Relaxed structures: amorphous Si0.5Y0.5O1.07N0.46 on 4H-SiC

The learned potential PET-MAD made the insulator by melting and quenching. DFT then relaxed each cell, the stacks only partly.

A periodic stack with two interfaces, and hydrogen caps where the channel is cut (C120H24N23O51Si141Y21), relaxed in r2SCAN:
380
Lattice="9.2284 5.328 0 -9.2284 5.328 0 0 0 45.7674" pbc="T T T"
Si -4.519 2.717 0.045
Si -6.094 5.288 0.007
Si 6.131 5.326 0.001
Si -1.51 8.001 0.031
Si -1.538 2.652 0.124
Si 1.52 7.974 0.33
C 1.558 4.421 0.534
C 0.016 1.752 0.627
C -1.559 4.436 0.631
C 4.574 4.478 0.582
C 0.01 7.046 0.64
C -6.124 7.083 0.582
C -3.078 7.135 0.614
C 3.105 7.135 0.58
C 1.511 9.78 0.58
C 7.678 4.442 0.666
C -4.584 4.465 0.685
C 6.167 7.089 0.702
Si 0.002 1.768 2.513
Si -7.702 4.449 2.533
Si -1.543 4.44 2.506
Si 1.547 4.433 2.452
Si 4.601 4.444 2.474
Si 7.684 4.445 2.519
Si -4.601 4.451 2.531
Si -6.138 7.104 2.485
Si -3.083 7.113 2.494
Si 0 7.084 2.538
Si 3.084 7.1 2.524
Si 6.155 7.101 2.541
C -1.538 0.888 3.142
C 1.538 0.888 3.142
C -6.152 3.552 3.142
C -3.076 3.552 3.142
C 0 3.552 3.142
C 3.076 3.552 3.142
C 6.152 3.552 3.142
C -4.614 6.216 3.142
C -1.538 6.216 3.142
C 1.538 6.216 3.142
C 4.614 6.216 3.142
C 0 8.88 3.142
Si -1.538 0.888 5.036
Si 1.538 0.888 5.036
Si -6.152 3.552 5.036
Si -3.076 3.552 5.036
Si 0 3.552 5.036
Si 3.076 3.552 5.036
Si 6.152 3.552 5.036
Si -4.614 6.216 5.036
Si -1.538 6.216 5.036
Si 1.538 6.216 5.036
Si 4.614 6.216 5.036
Si 0 8.88 5.036
C -3.076 1.776 5.666
C 0 1.776 5.666
C 3.076 1.776 5.666
C -7.69 4.44 5.666
C -4.614 4.44 5.666
C -1.538 4.44 5.666
C 1.538 4.44 5.666
C 4.614 4.44 5.666
C 7.69 4.44 5.666
C -3.076 7.104 5.666
C 0 7.104 5.666
C 3.076 7.104 5.666
Si -3.076 1.776 7.554
Si 0 1.776 7.554
Si 3.076 1.776 7.554
Si -7.69 4.44 7.554
Si -4.614 4.44 7.554
Si -1.538 4.44 7.554
Si 1.538 4.44 7.554
Si 4.614 4.44 7.554
Si 7.69 4.44 7.554
Si -3.076 7.104 7.554
Si 0 7.104 7.554
Si 3.076 7.104 7.554
C 0 0 8.178
C -4.614 2.664 8.178
C -1.538 2.664 8.178
C 1.538 2.664 8.178
C 4.614 2.664 8.178
C -6.152 5.328 8.178
C -3.076 5.328 8.178
C 0 5.328 8.178
C 3.076 5.328 8.178
C 6.152 5.328 8.178
C -1.538 7.992 8.178
C 1.538 7.992 8.178
Si 0 0 10.071
Si -4.614 2.664 10.071
Si -1.538 2.664 10.071
Si 1.538 2.664 10.071
Si 4.614 2.664 10.071
Si -6.152 5.328 10.071
Si -3.076 5.328 10.071
Si 0 5.328 10.071
Si 3.076 5.328 10.071
Si 6.152 5.328 10.071
Si -1.538 7.992 10.071
Si 1.538 7.992 10.071
C -3.076 1.776 10.702
C 0 1.776 10.702
C 3.076 1.776 10.702
C -7.69 4.44 10.702
C -4.614 4.44 10.702
C -1.538 4.44 10.702
C 1.538 4.44 10.702
C 4.614 4.44 10.702
C 7.69 4.44 10.702
C -3.076 7.104 10.702
C 0 7.104 10.702
C 3.076 7.104 10.702
H -3.076 1.776 11.772
H 0 1.776 11.772
H 3.076 1.776 11.772
H -7.69 4.44 11.772
H -4.614 4.44 11.772
H -1.538 4.44 11.772
H 1.538 4.44 11.772
H 4.614 4.44 11.772
H 7.69 4.44 11.772
H -3.076 7.104 11.772
H 0 7.104 11.772
H 3.076 7.104 11.772
H -3.076 1.776 15.632
H 0 1.776 15.632
H 3.076 1.776 15.632
H -7.69 4.44 15.632
H -4.614 4.44 15.632
H -1.538 4.44 15.632
H 1.538 4.44 15.632
H 4.614 4.44 15.632
H 7.69 4.44 15.632
H -3.076 7.104 15.632
H 0 7.104 15.632
H 3.076 7.104 15.632
C -3.076 1.776 16.702
C 0 1.776 16.702
C 3.076 1.776 16.702
C -7.69 4.44 16.702
C -4.614 4.44 16.702
C -1.538 4.44 16.702
C 1.538 4.44 16.702
C 4.614 4.44 16.702
C 7.69 4.44 16.702
C -3.076 7.104 16.702
C 0 7.104 16.702
C 3.076 7.104 16.702
Si 0 0 17.333
Si -4.614 2.664 17.333
Si -1.538 2.664 17.333
Si 1.538 2.664 17.333
Si 4.614 2.664 17.333
Si -6.152 5.328 17.333
Si -3.076 5.328 17.333
Si 0 5.328 17.333
Si 3.076 5.328 17.333
Si 6.152 5.328 17.333
Si -1.538 7.992 17.333
Si 1.538 7.992 17.333
C 0 0 19.227
C -4.614 2.664 19.227
C -1.538 2.664 19.227
C 1.538 2.664 19.227
C 4.614 2.664 19.227
C -6.152 5.328 19.227
C -3.076 5.328 19.227
C 0 5.328 19.227
C 3.076 5.328 19.227
C 6.152 5.328 19.227
C -1.538 7.992 19.227
C 1.538 7.992 19.227
Si -3.076 1.776 19.85
Si 0 1.776 19.85
Si 3.076 1.776 19.85
Si -7.69 4.44 19.85
Si -4.614 4.44 19.85
Si -1.538 4.44 19.85
Si 1.538 4.44 19.85
Si 4.614 4.44 19.85
Si 7.69 4.44 19.85
Si -3.076 7.104 19.85
Si 0 7.104 19.85
Si 3.076 7.104 19.85
C -3.076 1.776 21.738
C 0 1.776 21.738
C 3.076 1.776 21.738
C -7.69 4.44 21.738
C -4.614 4.44 21.738
C -1.538 4.44 21.738
C 1.538 4.44 21.738
C 4.614 4.44 21.738
C 7.69 4.44 21.738
C -3.076 7.104 21.738
C 0 7.104 21.738
C 3.076 7.104 21.738
Si -1.538 0.888 22.369
Si 1.538 0.888 22.369
Si -6.152 3.552 22.369
Si -3.076 3.552 22.369
Si 0 3.552 22.369
Si 3.076 3.552 22.369
Si 6.152 3.552 22.369
Si -4.614 6.216 22.369
Si -1.538 6.216 22.369
Si 1.538 6.216 22.369
Si 4.614 6.216 22.369
Si 0 8.88 22.369
C -1.538 0.888 24.262
C 1.538 0.888 24.262
C -6.152 3.552 24.262
C -3.076 3.552 24.262
C 0 3.552 24.262
C 3.076 3.552 24.262
C 6.152 3.552 24.262
C -4.614 6.216 24.262
C -1.538 6.216 24.262
C 1.538 6.216 24.262
C 4.614 6.216 24.262
C 0 8.88 24.262
Si -1.538 9.763 24.848
Si -0.004 1.781 24.903
Si 3.079 1.782 24.887
Si -4.621 4.438 24.853
Si -1.533 4.441 24.907
Si 1.54 4.425 24.922
Si 4.611 4.441 24.91
Si -3.073 7.101 24.889
Si 0 7.103 24.88
Si 3.077 7.102 24.877
Si 6.154 7.102 24.912
Si 1.537 9.762 24.873
C -4.638 4.43 26.707
C -1.54 9.748 26.693
C -0.016 1.776 26.81
C -1.536 4.443 26.822
C 1.548 4.391 26.848
C 4.618 4.442 26.845
C -6.136 7.11 26.762
C -3.065 7.092 26.802
C 0.005 7.098 26.751
C 3.078 7.096 26.751
C 6.15 7.097 26.845
C 1.533 9.761 26.761
Si -6.167 5.338 27.343
Si -3.118 5.296 27.329
Si -1.512 7.993 27.35
Si -0.015 10.635 27.314
Si 3.073 5.337 27.422
Si 6.191 5.298 27.399
Si -4.601 7.978 27.443
Si 1.539 7.985 27.372
Si 4.589 8.001 27.37
Si 1.551 2.58 27.472
Si -1.544 2.677 27.489
Si 0.02 5.331 27.463
O -0.142 10.48 28.942
O -4.731 2.914 29.012
O 6.46 5.126 29.025
O -3.348 5.164 28.992
O 1.571 7.812 29.012
O -4.516 7.945 29.05
O -1.472 8.174 29.04
O 1.602 2.208 29.093
O -1.568 2.812 29.107
N -6.09 5.328 29.059
O 2.94 5.56 29.083
N 0.149 5.496 29.153
Si -1.423 9.736 29.625
Si -4.751 4.443 29.653
Si 1.534 6.289 29.651
Si -6.91 6.444 30.097
Y -1.676 5.876 30.443
Si -1.765 2.569 30.732
Si -4.506 8.015 30.704
O 6.221 6.988 31.046
O -5.875 7.204 31.083
O -0.425 1.815 31.229
O 4.749 4.18 31.178
O -4.723 4.515 31.205
O -7.76 5.562 31.233
O -1.118 9.847 31.216
Y 4.322 6.213 31.329
O 1.853 6.389 31.25
O -3.164 7.268 31.257
O -1.837 4.005 31.504
Si -0.079 0.376 31.875
O -0.617 6.752 32.106
Si 0.933 6.987 32.578
O 1.241 8.536 32.731
Y -6.171 4.408 32.82
O 4.155 7.85 32.875
Y -2.192 8.067 33.154
O -0.228 0.335 33.445
O 4.442 5.502 33.568
Y -2.518 4.294 33.735
N -4.249 8.11 33.875
O -4.647 5.277 34.042
N 1.272 6.156 33.992
Si 4.626 7.073 34.253
Si 4.026 4.073 34.405
N 2.409 3.647 34.695
N -3.059 2.257 34.785
N -0.514 3.935 34.791
Si 1.032 4.591 34.778
N -2.437 6.436 34.846
Si -4.176 6.666 34.835
Y -0.87 1.742 35.139
Si 1.889 6.919 35.411
N 3.484 7.369 35.462
O 4.635 4.464 35.888
O 0.907 8.075 35.995
O 1.462 5.533 36.341
N -5.004 6.786 36.322
N -0.539 10.175 36.836
Y -2.743 9.063 36.873
Y -1.941 5.483 36.987
Y 3.162 3.281 37.072
Y 5.027 7.713 37.133
Si 0.876 9.224 37.172
O -0.86 2.283 37.32
N -6.912 4.756 37.476
Si -5.402 5.637 37.537
N -4 4.602 37.796
N 6.424 5.878 37.849
Si -1.122 0.741 37.91
O -2.158 7.345 37.98
O 4.903 3.829 38.466
Y 1.712 5.938 38.53
N 3.839 6.462 38.635
O -0.492 5.321 38.744
O 0.696 8.344 38.66
Si 5.118 5.393 38.859
N 2.021 3.692 39.055
N -5.702 6.521 39.093
O -0.315 0.803 39.326
Y -0.166 3.154 39.52
Y -7.586 5.068 39.644
Y -1.219 7.26 39.87
Si 2.894 2.554 40.042
O -2.728 2.975 40.115
Y -4.192 4.822 40.072
O 5.819 5.476 40.385
O 1.682 1.744 40.941
Si 6.112 6.989 40.955
O -2.65 5.876 41.188
O 3.75 3.264 41.276
O -6.074 4.479 41.268
O -0.115 4.131 41.41
N -1.388 8.66 41.612
O 4.734 7.16 41.773
O -1.827 1.491 41.984
Y 4.677 4.893 42.571
Y -1.77 4.232 42.759
Y 1.466 4.196 42.846
Y -7.471 5.855 42.802
Y -2.961 7.337 42.847
Y 3.237 8.19 42.937
O 1.114 8.79 42.874
Si -0.516 8.922 43.032
Si 7.522 6.281 43.527
N 3.009 5.622 43.838
N 8.936 5.339 43.891
N -0.144 5.046 43.983
O 1.583 2.385 44.089
O 4.646 2.881 44.059
N 6.209 5.435 44.072
O -3.076 5.466 44.114
O -1.524 2.456 44.231
O -4.353 2.851 44.235
O -6.089 5.06 44.163
N -1.33 7.994 44.158
Si -0.022 5.25 45.636
Si 3.058 5.386 45.554
Si 1.558 2.61 45.731
Si 4.619 2.721 45.695
Si 9.154 5.312 45.716
Si -3.078 5.365 45.749

A periodic stack with two interfaces, and hydrogen caps where the channel is cut (C120H24N23O51Si141Y21), relaxed in r2SCAN:
380
Lattice="9.2284 5.328 0 -9.2284 5.328 0 0 0 45.6955" pbc="T T T"
Si 1.503 2.696 0.041
Si 4.651 2.687 -0.001
Si -3.11 5.321 0.045
Si -1.562 2.69 0.063
Si -0.017 10.643 0.274
C -4.691 4.453 0.541
C 4.631 4.469 0.542
C 3.074 7.097 0.517
C 3.071 1.841 0.613
C 1.517 4.446 0.61
C 7.666 4.425 0.565
C -7.692 4.455 0.642
C -1.546 4.46 0.616
C -3.074 1.787 0.679
C -0.015 1.774 0.653
C -3.083 7.104 0.681
C -0.014 7.102 0.663
Si 3.077 7.094 2.445
Si 3.083 1.79 2.514
Si -7.685 4.437 2.543
Si -4.636 4.439 2.478
Si -1.538 4.45 2.502
Si 1.537 4.447 2.489
Si 4.615 4.452 2.468
Si -3.072 7.101 2.53
Si -0.002 7.094 2.51
Si 6.141 7.106 2.523
Si -1.546 9.761 2.525
Si -0.003 1.777 2.558
C -1.538 0.888 3.142
C 1.538 0.888 3.142
C -6.152 3.552 3.142
C -3.076 3.552 3.142
C 0 3.552 3.142
C 3.076 3.552 3.142
C 6.152 3.552 3.142
C -4.614 6.216 3.142
C -1.538 6.216 3.142
C 1.538 6.216 3.142
C 4.614 6.216 3.142
C 0 8.88 3.142
Si -1.538 0.888 5.036
Si 1.538 0.888 5.036
Si -6.152 3.552 5.036
Si -3.076 3.552 5.036
Si 0 3.552 5.036
Si 3.076 3.552 5.036
Si 6.152 3.552 5.036
Si -4.614 6.216 5.036
Si -1.538 6.216 5.036
Si 1.538 6.216 5.036
Si 4.614 6.216 5.036
Si 0 8.88 5.036
C -3.076 1.776 5.666
C 0 1.776 5.666
C 3.076 1.776 5.666
C -7.69 4.44 5.666
C -4.614 4.44 5.666
C -1.538 4.44 5.666
C 1.538 4.44 5.666
C 4.614 4.44 5.666
C 7.69 4.44 5.666
C -3.076 7.104 5.666
C 0 7.104 5.666
C 3.076 7.104 5.666
Si -3.076 1.776 7.554
Si 0 1.776 7.554
Si 3.076 1.776 7.554
Si -7.69 4.44 7.554
Si -4.614 4.44 7.554
Si -1.538 4.44 7.554
Si 1.538 4.44 7.554
Si 4.614 4.44 7.554
Si 7.69 4.44 7.554
Si -3.076 7.104 7.554
Si 0 7.104 7.554
Si 3.076 7.104 7.554
C 0 0 8.178
C -4.614 2.664 8.178
C -1.538 2.664 8.178
C 1.538 2.664 8.178
C 4.614 2.664 8.178
C -6.152 5.328 8.178
C -3.076 5.328 8.178
C 0 5.328 8.178
C 3.076 5.328 8.178
C 6.152 5.328 8.178
C -1.538 7.992 8.178
C 1.538 7.992 8.178
Si 0 0 10.071
Si -4.614 2.664 10.071
Si -1.538 2.664 10.071
Si 1.538 2.664 10.071
Si 4.614 2.664 10.071
Si -6.152 5.328 10.071
Si -3.076 5.328 10.071
Si 0 5.328 10.071
Si 3.076 5.328 10.071
Si 6.152 5.328 10.071
Si -1.538 7.992 10.071
Si 1.538 7.992 10.071
C -3.076 1.776 10.702
C 0 1.776 10.702
C 3.076 1.776 10.702
C -7.69 4.44 10.702
C -4.614 4.44 10.702
C -1.538 4.44 10.702
C 1.538 4.44 10.702
C 4.614 4.44 10.702
C 7.69 4.44 10.702
C -3.076 7.104 10.702
C 0 7.104 10.702
C 3.076 7.104 10.702
H -3.076 1.776 11.772
H 0 1.776 11.772
H 3.076 1.776 11.772
H -7.69 4.44 11.772
H -4.614 4.44 11.772
H -1.538 4.44 11.772
H 1.538 4.44 11.772
H 4.614 4.44 11.772
H 7.69 4.44 11.772
H -3.076 7.104 11.772
H 0 7.104 11.772
H 3.076 7.104 11.772
H -3.076 1.776 15.632
H 0 1.776 15.632
H 3.076 1.776 15.632
H -7.69 4.44 15.632
H -4.614 4.44 15.632
H -1.538 4.44 15.632
H 1.538 4.44 15.632
H 4.614 4.44 15.632
H 7.69 4.44 15.632
H -3.076 7.104 15.632
H 0 7.104 15.632
H 3.076 7.104 15.632
C -3.076 1.776 16.702
C 0 1.776 16.702
C 3.076 1.776 16.702
C -7.69 4.44 16.702
C -4.614 4.44 16.702
C -1.538 4.44 16.702
C 1.538 4.44 16.702
C 4.614 4.44 16.702
C 7.69 4.44 16.702
C -3.076 7.104 16.702
C 0 7.104 16.702
C 3.076 7.104 16.702
Si 0 0 17.333
Si -4.614 2.664 17.333
Si -1.538 2.664 17.333
Si 1.538 2.664 17.333
Si 4.614 2.664 17.333
Si -6.152 5.328 17.333
Si -3.076 5.328 17.333
Si 0 5.328 17.333
Si 3.076 5.328 17.333
Si 6.152 5.328 17.333
Si -1.538 7.992 17.333
Si 1.538 7.992 17.333
C 0 0 19.227
C -4.614 2.664 19.227
C -1.538 2.664 19.227
C 1.538 2.664 19.227
C 4.614 2.664 19.227
C -6.152 5.328 19.227
C -3.076 5.328 19.227
C 0 5.328 19.227
C 3.076 5.328 19.227
C 6.152 5.328 19.227
C -1.538 7.992 19.227
C 1.538 7.992 19.227
Si -3.076 1.776 19.85
Si 0 1.776 19.85
Si 3.076 1.776 19.85
Si -7.69 4.44 19.85
Si -4.614 4.44 19.85
Si -1.538 4.44 19.85
Si 1.538 4.44 19.85
Si 4.614 4.44 19.85
Si 7.69 4.44 19.85
Si -3.076 7.104 19.85
Si 0 7.104 19.85
Si 3.076 7.104 19.85
C -3.076 1.776 21.738
C 0 1.776 21.738
C 3.076 1.776 21.738
C -7.69 4.44 21.738
C -4.614 4.44 21.738
C -1.538 4.44 21.738
C 1.538 4.44 21.738
C 4.614 4.44 21.738
C 7.69 4.44 21.738
C -3.076 7.104 21.738
C 0 7.104 21.738
C 3.076 7.104 21.738
Si -1.538 0.888 22.368
Si 1.538 0.888 22.368
Si -6.152 3.552 22.368
Si -3.076 3.552 22.368
Si 0 3.552 22.368
Si 3.076 3.552 22.368
Si 6.152 3.552 22.368
Si -4.614 6.216 22.368
Si -1.538 6.216 22.368
Si 1.538 6.216 22.368
Si 4.614 6.216 22.368
Si 0 8.88 22.368
C -1.538 0.888 24.262
C 1.538 0.888 24.262
C -6.152 3.552 24.262
C -3.076 3.552 24.262
C 0 3.552 24.262
C 3.076 3.552 24.262
C 6.152 3.552 24.262
C -4.614 6.216 24.262
C -1.538 6.216 24.262
C 1.538 6.216 24.262
C 4.614 6.216 24.262
C 0 8.88 24.262
Si 1.533 4.432 24.841
Si 4.622 4.443 24.823
Si -3.067 1.773 24.946
Si -0.006 1.762 24.932
Si -4.596 4.446 24.946
Si -1.552 4.437 24.925
Si 7.693 4.445 24.905
Si -6.167 7.093 24.868
Si -3.076 7.093 24.891
Si -0.002 7.103 24.888
Si 3.084 7.114 24.866
Si 1.536 9.762 24.924
C 3.045 1.762 26.715
C 1.537 4.421 26.733
C 4.62 4.44 26.711
C -0.02 1.736 26.814
C -1.556 4.434 26.825
C -3.082 7.116 26.786
C 0.004 7.081 26.768
C 3.109 7.109 26.787
C 1.551 9.725 26.817
C -1.543 9.756 26.797
C -4.575 4.461 26.882
C 6.153 7.078 26.89
Si 3.071 5.32 27.031
Si 4.555 2.648 27.252
Si 1.519 2.622 27.439
Si -6.154 5.349 27.423
Si -0.001 5.308 27.357
Si 6.147 5.28 27.435
Si 1.542 7.928 27.449
Si -1.519 7.983 27.373
Si -4.592 2.678 27.536
Si 0.009 10.602 27.496
Si -1.53 2.644 27.558
Si -3.032 5.394 27.55
O 4.354 2.842 28.847
O 0.08 5.119 28.985
O -6.196 5.528 29.019
O 1.63 7.699 29.047
O -1.469 7.89 29.003
N 1.415 2.761 29.102
O 5.992 4.982 29.092
O -0.012 10.364 29.102
O -4.627 2.724 29.15
N -1.456 2.772 29.277
O -2.857 5.691 29.263
Si 0.032 3.506 29.739
Si 5.007 3.916 29.94
Si -2.248 7.044 30.16
Y 1.867 9.518 30.396
Y 2.919 1.925 30.584
N 3.651 4.543 30.692
Y -3.321 3.208 30.765
Y 1.311 5.971 30.78
N -3.407 8.075 30.858
Y 7.991 5.473 31
O 0.24 4.009 31.235
O 0.901 0.658 31.429
O -1.161 6.725 31.373
O -5.599 5.198 31.547
O 6.44 6.734 31.726
N 1.226 7.941 31.819
Si 3.421 4.388 32.359
Si -0.298 7.833 32.569
O -4.441 3.27 32.838
O 2.361 5.537 32.804
N -1.257 9.236 32.814
N 2.93 2.808 32.872
Si -5.127 4.802 33.102
Y -3.36 8.109 33.137
Y 1.4 1.066 33.441
O 4.714 4.716 33.406
N -4.013 5.998 33.622
Y 5.838 6.733 33.912
Y 2.335 7.558 33.851
N -6.534 4.65 34.094
N 0.046 7.158 34.121
O -1.194 1.649 34.155
Y 2.753 3.802 34.994
O -2.248 4.698 35.167
Si -3.302 5.971 35.152
Y -0.602 9.069 35.221
O 0.633 3.136 35.338
N -2.528 7.527 35.471
O 0.577 0.493 35.581
Si -0.406 1.837 35.565
O 2.184 5.725 35.646
N 4.277 7.405 35.608
Y -0.226 5.441 35.659
O 6.686 4.817 35.951
O 4.358 3.286 36.297
O -4.342 5.676 36.401
Si -3.23 8.755 36.449
Y -6.438 4.716 36.475
Si 2.995 6.871 36.588
N 1.605 7.953 36.746
O -1.421 1.93 36.817
Y -3.159 3.544 37.01
O -1.418 4.858 37.538
O -0.387 9.295 37.775
O -5.093 3.726 37.943
O 1.061 4.712 38.048
O -6.759 6.174 38.111
O 3.293 6.171 38.11
O -3.028 8.733 38.093
Y -4.958 7.322 38.214
Si 0.684 8.132 38.179
Y 7.382 5.564 38.313
Si -0.42 4.993 38.79
O -0.3 6.782 38.758
Si 2.443 4.969 38.901
O -2.87 2.37 39.165
O 3.285 3.669 39.177
O -3.556 6.326 39.583
N 1.579 8.478 39.579
Y 4.111 8.276 39.822
O -0.423 0.987 39.869
Y -7.501 5.767 40.083
N -0.773 4.13 40.161
O 1.862 5.632 40.304
Y -1.812 7.739 40.262
Si -2.056 3.087 40.475
O 7.387 4.5 40.77
Si 1.455 7.252 40.771
Si -4.029 5.545 40.941
O -3.307 4.056 41.036
N -5.606 5.028 41.104
Si 8.199 5.826 41.358
N 0.018 7.157 41.628
O 2.884 7.441 41.554
N -2.158 1.808 41.73
O 2.08 2.195 41.783
O -3.231 6.714 41.907
N 0.308 0.306 42.415
Y 1.534 4.407 42.489
Si 1.513 1.3 43.014
Y -6.077 3.657 42.971
Si -2.822 1.885 43.347
Si 0.001 7.135 43.329
Si -3.071 6.979 43.508
N -4.287 2.621 43.882
O 2.991 5.03 43.944
N 0.121 5.498 43.908
O -6.619 5.667 44.014
O 6.365 5.658 44.004
N -1.592 7.709 43.951
N 1.258 8.122 43.986
O -1.574 2.622 44.144
O 1.31 2.582 44.093
O -3.213 5.469 44.11
O -4.343 7.853 44.065
Si 3.05 5.292 45.532
Si 0.006 5.351 45.592
Si 6.163 5.395 45.62
Si 1.483 7.982 45.643
Si 4.661 7.964 45.582
Si -6.243 5.44 45.676
Si -1.537 7.941 45.683
